Relaxed point defects in Tm2AlC (P63/mmc)

Each is one defect in a periodic cell, named by the atoms that it adds and removes. Nearby atoms may have rearranged, and its site needn't be the most stable one. Unless it was free, the lattice is the bulk crystal's, which may come from another functional.

One Al vacancy (Al17C18Tm36, net moment 5.8 μB), relaxed in r2SCAN:
71
Lattice="-10.4835 0 0 5.2418 -9.079 0 0 0 15.6939" pbc="T T T"
C -5.242 -9.042 0.044
C -6.957 -6.071 0.044
C -3.527 -6.071 0.044
C -1.769 -9.067 0.084
C 1.769 -9.067 0.084
C -5.242 -3.051 0.084
Tm -1.726 -5.032 1.235
Tm 1.726 -5.032 1.235
Tm 0 -2.042 1.235
Tm -3.469 -8.085 1.367
Tm 3.469 -8.085 1.367
Tm 0 -8.045 1.36
Tm -5.242 -5.014 1.367
Tm -7.011 -2.03 1.36
Tm -3.473 -2.03 1.36
Al -1.451 -6.593 3.923
Al 1.451 -6.593 3.923
Al -7.543 -4.013 3.923
Al -2.94 -4.013 3.923
Al 0 -4.035 3.923
Al -8.994 -1.5 3.923
Al -1.489 -1.5 3.923
Al -5.242 -1.009 3.923
Tm -3.469 -8.085 6.48
Tm 3.469 -8.085 6.48
Tm 0 -8.045 6.487
Tm -5.242 -5.014 6.48
Tm -7.011 -2.03 6.487
Tm -3.473 -2.03 6.487
Tm -1.726 -5.032 6.612
Tm 1.726 -5.032 6.612
Tm 0 -2.042 6.612
C -1.769 -9.067 7.763
C 1.769 -9.067 7.763
C -5.242 -9.042 7.803
C -6.957 -6.071 7.803
C -3.527 -6.071 7.803
C -5.242 -3.051 7.763
C 0 -6.024 7.991
C -1.723 -3.041 7.991
C 1.723 -3.041 7.991
Tm -5.242 -1.009 9.101
Tm -5.242 -7.061 9.217
Tm -1.758 -7.085 9.17
Tm 1.758 -7.085 9.17
Tm -6.963 -4.033 9.17
Tm -3.52 -4.033 9.17
Tm -8.721 -0.988 9.17
Tm -1.762 -0.988 9.17
Tm 0 -4.035 9.314
Al -2.94 -8.39 11.77
Al 0 -8.436 11.77
Al 2.94 -8.39 11.77
Al -2.814 -5.66 11.77
Al 2.814 -5.66 11.77
Al -5.242 -4.404 11.77
Al -6.672 -1.835 11.77
Al -3.811 -1.835 11.77
Al 0 -0.785 11.77
Tm 0 -4.035 14.227
Tm -5.242 -7.061 14.324
Tm -1.758 -7.085 14.371
Tm 1.758 -7.085 14.371
Tm -6.963 -4.033 14.371
Tm -3.52 -4.033 14.371
Tm -8.721 -0.988 14.371
Tm -5.242 -1.009 14.44
Tm -1.762 -0.988 14.371
C 0 -6.024 15.55
C -1.723 -3.041 15.55
C 1.723 -3.041 15.55
